Relaxed point defects in In2GaAlAs4 (R3m)

Each is one defect in a periodic cell, named by the atoms that it adds and removes. Nearby atoms may have rearranged, and its site needn't be the most stable one. Unless it was free, the lattice is the bulk crystal's, which may come from another functional.

Ga in place of one As atom (Al16As63Ga17In32, charge -2), relaxed in r2SCAN+rVV10:
128
Lattice="-16.5846 0 0 -8.2923 -14.3626 0 -8.2923 4.7875 13.6033" pbc="T T T"
In -20.738 -14.348 0.005
In -16.585 -14.342 0.015
In -12.433 -14.348 0.004
In -18.67 -10.767 0.005
In -14.504 -10.765 0.005
In -10.37 -10.768 0.004
In -6.223 -10.771 0.004
In -20.723 -7.18 0.014
In -16.589 -7.154 0.015
In -12.455 -7.175 0.014
In -8.297 -7.176 0.004
In -18.652 -3.58 0.005
In -14.524 -3.577 0.007
In -10.372 -3.577 0.004
In -6.215 -3.58 0.004
As -22.804 -10.767 2.617
As -18.64 -10.759 2.589
As -14.543 -10.755 2.59
As -10.38 -10.764 2.616
As -20.726 -7.192 2.628
As -16.591 -7.231 2.598
As -12.456 -7.185 2.628
As -8.299 -7.18 2.619
As -18.664 -3.611 2.619
As -14.515 -3.609 2.621
As -10.367 -3.59 2.619
As -6.224 -3.593 2.619
As -16.589 -0.004 2.611
As -12.431 -0.001 2.618
As -8.293 0.016 2.628
As -4.158 -0.001 2.618
In -24.884 -9.581 3.593
In -20.709 -9.598 3.612
In -12.475 -9.591 3.611
In -22.799 -5.992 3.595
In -18.63 -6.01 3.615
In -14.555 -6.008 3.616
In -10.382 -5.989 3.595
In -20.728 -2.395 3.594
In -16.59 -2.401 3.588
In -12.45 -2.395 3.595
In -8.295 -2.38 3.594
In -18.664 1.199 3.588
In -14.513 1.195 3.587
In -10.372 1.231 3.612
In -6.217 1.234 3.61
In -16.594 -9.592 3.726
As -24.879 -9.581 6.226
As -20.75 -9.566 6.242
As -12.428 -9.56 6.242
As -22.808 -5.99 6.229
As -18.684 -5.99 6.246
As -14.497 -5.991 6.247
As -10.371 -5.99 6.229
As -20.731 -2.397 6.227
As -16.586 -2.409 6.225
As -12.445 -2.398 6.228
As -8.296 -2.391 6.227
As -18.661 1.189 6.224
As -14.516 1.191 6.224
As -10.359 1.183 6.242
As -6.224 1.182 6.242
Ga -16.59 -9.569 6.257
Ga -16.579 -11.878 6.949
Ga -26.952 -8.397 6.977
Ga -22.806 -8.399 6.977
Ga -18.586 -8.429 6.954
Ga -14.592 -8.428 6.957
Ga -24.881 -4.788 6.981
Ga -20.722 -4.784 6.977
Ga -16.59 -4.814 6.978
Ga -12.457 -4.784 6.976
Ga -22.791 -1.19 6.973
Ga -18.654 -1.204 6.983
Ga -14.518 -1.201 6.983
Ga -10.382 -1.189 6.974
Ga -20.74 2.403 6.973
Ga -16.589 2.387 6.981
Ga -12.43 2.395 6.973
As -26.954 -8.379 9.444
As -22.806 -8.382 9.443
As -18.684 -8.37 9.448
As -24.88 -4.791 9.446
As -20.737 -4.791 9.444
As -16.589 -4.799 9.448
As -12.441 -4.792 9.444
As -22.807 -1.196 9.441
As -18.663 -1.2 9.449
As -14.515 -1.203 9.449
As -10.366 -1.197 9.441
As -20.741 2.397 9.444
As -16.587 2.391 9.447
As -12.432 2.394 9.443
As -8.293 2.369 9.441
As -14.495 -8.367 9.45
Al -26.959 -10.775 10.187
Al -18.636 -10.763 10.174
Al -14.537 -10.761 10.175
Al -24.879 -7.192 10.186
Al -20.722 -7.192 10.191
Al -16.59 -7.212 10.174
Al -12.455 -7.191 10.192
Al -22.803 -3.588 10.185
Al -18.66 -3.601 10.189
Al -14.518 -3.602 10.191
Al -10.374 -3.589 10.185
Al -20.738 0.005 10.19
Al -16.588 -0.004 10.191
Al -12.437 0.001 10.188
Al -8.294 0.014 10.188
Al -14.506 3.585 10.187
As -29.024 -7.169 12.621
As -24.878 -7.165 12.62
As -20.735 -7.169 12.62
As -16.589 -7.168 12.619
As -26.944 -3.582 12.618
As -22.815 -3.58 12.619
As -18.667 -3.578 12.63
As -14.511 -3.581 12.632
As -24.879 0.01 12.617
As -20.736 0.009 12.631
As -16.586 0.011 12.631
As -12.437 0.004 12.629
As -22.802 3.6 12.622
As -18.656 3.607 12.628
As -14.513 3.604 12.629
As -10.37 3.597 12.62
In -16.588 -9.566 13.597
